Relaxed structures: P6/mmm LaGa2(0001) on P21/c MoO2(10-1)

7 cells of LaGa2(0001) on 4 of MoO2(10-1), with [1-540] along [101]; the film is strained by −0.9% and −1.7% in the plane and +1.5% along its normal. The learned potential PET-MAD placed the film on the substrate, for up to three pairs of terminations. DFT then relaxed up to 6 Å on each side of the interface, with the rest of the substrate held and the rest of the film rigid, and the same atoms of each slab alone.

The interface (42 Ga, 21 La, 40 Mo and 80 O atoms), relaxed in r2SCAN+rVV10:
183
Lattice="0 11.1374 0 -9.7303 -5.5687 0 0 0 38.4" pbc="T T F"
O -7.228 -1.689 6.909
O -7.228 3.88 6.909
O -2.363 3.88 6.909
O -2.363 9.448 6.909
O -6.726 1.195 7.207
O -1.861 1.195 7.207
O -6.726 6.764 7.207
O -1.861 6.764 7.207
Mo -7.285 -0.331 8.227
Mo -2.42 -0.331 8.227
Mo -7.285 5.237 8.227
Mo -2.42 5.237 8.227
Mo -7.229 -2.923 8.374
Mo -7.229 2.646 8.374
Mo -2.364 2.646 8.374
Mo -2.364 8.215 8.374
O -8.385 -4.403 9.1
O -8.385 1.166 9.1
O -3.52 1.166 9.1
O -3.52 6.735 9.1
O -8.429 -1.586 9.263
O -3.564 -1.586 9.263
O -8.429 3.983 9.263
O -3.564 3.983 9.263
O -5.944 -0.245 9.525
O -1.079 -0.244 9.525
O -5.944 5.324 9.525
O -1.079 5.324 9.525
O -5.864 -2.936 9.65
O -5.864 2.633 9.65
O -0.999 2.633 9.65
O -0.999 8.202 9.65
Mo -9.72 -4.528 10.634
Mo -9.72 1.041 10.634
Mo -4.855 1.041 10.634
Mo -4.855 6.609 10.634
Mo -4.906 -1.433 10.755
Mo -4.906 4.136 10.755
Mo -0.041 4.136 10.755
Mo -0.041 9.704 10.755
O -8.761 -3.008 11.614
O -8.761 2.561 11.614
O -3.896 2.561 11.614
O -3.896 8.13 11.614
O -8.648 -0.145 11.774
O -3.783 -0.145 11.774
O -8.648 5.424 11.774
O -3.783 5.424 11.774
O -6.242 1.197 11.953
O -1.377 1.197 11.953
O -6.242 6.765 11.953
O -1.377 6.765 11.953
O -6.33 -1.52 12.111
O -6.33 4.048 12.111
O -1.464 4.048 12.111
O -1.464 9.617 12.111
Mo -7.336 -3.097 13.014
Mo -7.336 2.472 13.014
Mo -2.471 2.472 13.014
Mo -2.471 8.04 13.014
Mo -7.26 0.005 13.177
Mo -2.395 0.005 13.177
Mo -7.26 5.574 13.177
Mo -2.395 5.574 13.177
O -8.282 3.993 14.04
O -8.253 -1.573 14.097
O -3.391 -1.568 14.068
O -3.404 3.994 14.056
O -8.36 -4.27 14.221
O -8.394 1.281 14.215
O -3.524 1.286 14.195
O -3.521 6.859 14.201
O -5.935 -2.94 14.371
O -5.968 2.64 14.411
O -1.063 2.635 14.392
O -1.099 8.187 14.426
O -5.821 -0.065 14.527
O -0.958 -0.074 14.525
O -5.841 5.502 14.559
O -0.984 5.496 14.578
Mo -4.827 -1.654 15.412
Mo -9.69 3.921 15.422
Mo -4.816 3.906 15.426
Mo -9.68 -1.656 15.463
Mo -4.9 1.455 15.567
Mo -0.022 1.46 15.573
Mo -4.894 7.027 15.569
Mo -0.044 7.023 15.614
O -8.701 5.443 16.401
O -3.938 -0.154 16.515
O -3.903 5.483 16.462
O -8.9 -0.133 16.562
O -8.608 2.728 16.61
O -3.746 2.655 16.597
O -6.284 -1.376 16.71
O -3.818 8.28 16.665
O -8.726 -2.882 16.793
O -1.428 4.099 16.791
O -1.376 9.692 16.825
O -6.16 4.195 16.862
O -1.389 1.263 16.979
O -6.168 1.438 17.185
O -6.17 7.041 17.16
O -1.243 7.028 17.291
Mo -2.535 -0.184 17.778
Mo -7.352 -0.077 17.762
Mo -7.401 5.468 17.771
Mo -2.633 5.185 17.853
Mo -7.168 -2.479 18.01
Mo -2.401 2.878 17.955
Mo -7.279 3.053 17.953
Mo -2.422 8.511 17.976
O -8.726 4.328 18.766
O -3.796 -1.517 19.054
O -8.419 -1.206 19.147
O -8.124 1.48 19.115
O -3.137 6.7 19.091
O -7.677 -4.273 19.213
O -2.68 1.275 19.286
O -1.543 4.05 19.541
La -0.565 6.282 19.88
La -5.185 7.24 20.102
La -9.408 -2.995 20.363
La -6.671 -0.04 20.599
La -3.67 3.212 20.671
La -2.551 -0.738 20.782
La -8.052 3.936 20.797
Ga -7.085 -2.419 22.733
Ga -5.661 4.815 22.691
Ga -8.938 -0.821 22.824
Ga -0.116 0.015 22.822
Ga -0.624 8.697 22.799
Ga -4.779 -1.641 22.91
Ga -4.311 0.792 22.86
Ga -8.476 1.553 22.94
Ga -6.138 2.384 22.899
Ga -2.922 7.916 22.871
Ga -1.969 1.604 22.994
Ga -1.508 3.986 23.009
Ga -3.366 5.56 22.955
Ga -7.532 6.361 22.988
La -9.379 -3.185 25.103
La -2.438 -0.815 25.101
La -6.626 -0.04 25.08
La -3.854 3.18 25.092
La -8.011 3.965 25.092
La -1.046 6.353 25.1
La -5.235 7.144 25.093
Ga -7.082 -2.401 27.361
Ga -4.768 -1.609 27.361
Ga -8.938 -0.814 27.361
Ga -0.132 -0.014 27.361
Ga -4.302 0.781 27.361
Ga -8.472 1.577 27.361
Ga -1.988 1.573 27.361
Ga -6.158 2.368 27.361
Ga -1.522 3.963 27.361
Ga -5.692 4.759 27.361
Ga -3.378 5.55 27.361
Ga -7.548 6.346 27.361
Ga -2.912 7.941 27.361
Ga -0.598 8.732 27.361
La -9.394 -3.2 29.549
La -2.443 -0.814 29.549
La -6.614 -0.018 29.549
La -3.833 3.164 29.549
La -8.004 3.96 29.549
La -1.054 6.346 29.549
La -5.224 7.142 29.549
Ga -7.08 -2.411 31.516
Ga -4.767 -1.62 31.515
Ga -8.937 -0.824 31.515
Ga -0.13 -0.025 31.516
Ga -4.3 0.771 31.516
Ga -8.47 1.566 31.516
Ga -1.986 1.562 31.515
Ga -6.157 2.358 31.515
Ga -1.52 3.953 31.516
Ga -5.69 4.749 31.516
Ga -3.377 5.54 31.515
Ga -7.547 6.335 31.515
Ga -2.91 7.931 31.516
Ga -0.597 8.722 31.515

The strained slab of P6/mmm LaGa2(0001) alone (42 Ga and 21 La atoms), relaxed in r2SCAN+rVV10:
63
Lattice="0 11.1374 0 -9.7303 -5.5687 0 0 0 24" pbc="T T F"
La -9.601 -3.301 6.55
La -2.651 -0.915 6.549
La -6.82 -0.12 6.549
La -4.04 3.062 6.55
La -8.21 3.857 6.55
La -1.26 6.243 6.55
La -5.431 7.04 6.55
Ga -7.286 -2.511 8.491
Ga -0.336 -0.125 8.49
Ga -4.506 0.671 8.491
Ga -8.676 1.466 8.491
Ga -1.726 3.853 8.492
Ga -5.896 4.648 8.491
Ga -3.116 7.83 8.49
Ga -4.968 -1.719 8.786
Ga -9.138 -0.923 8.786
Ga -2.188 1.463 8.786
Ga -6.358 2.259 8.786
Ga -3.578 5.441 8.786
Ga -7.748 6.236 8.786
Ga -0.798 8.623 8.787
La -9.602 -3.313 10.937
La -2.652 -0.926 10.936
La -6.822 -0.13 10.936
La -4.042 3.052 10.936
La -8.212 3.847 10.937
La -1.262 6.234 10.936
La -5.432 7.029 10.937
Ga -7.289 -2.516 13.177
Ga -4.975 -1.725 13.177
Ga -9.146 -0.929 13.177
Ga -0.339 -0.129 13.177
Ga -4.509 0.666 13.177
Ga -8.68 1.462 13.177
Ga -2.195 1.457 13.177
Ga -6.365 2.253 13.177
Ga -1.729 3.848 13.177
Ga -5.899 4.644 13.177
Ga -3.585 5.435 13.177
Ga -7.756 6.231 13.177
Ga -3.119 7.826 13.177
Ga -0.805 8.617 13.177
La -9.601 -3.315 15.366
La -2.651 -0.929 15.366
La -6.821 -0.133 15.366
La -4.041 3.049 15.366
La -8.211 3.844 15.366
La -1.261 6.231 15.366
La -5.431 7.026 15.366
Ga -7.288 -2.526 17.332
Ga -4.974 -1.735 17.332
Ga -9.144 -0.94 17.332
Ga -0.338 -0.14 17.332
Ga -4.508 0.656 17.332
Ga -2.194 1.447 17.332
Ga -8.678 1.451 17.332
Ga -6.364 2.242 17.332
Ga -1.728 3.838 17.332
Ga -5.898 4.633 17.332
Ga -3.584 5.425 17.332
Ga -7.754 6.22 17.332
Ga -3.118 7.815 17.332
Ga -0.804 8.607 17.332
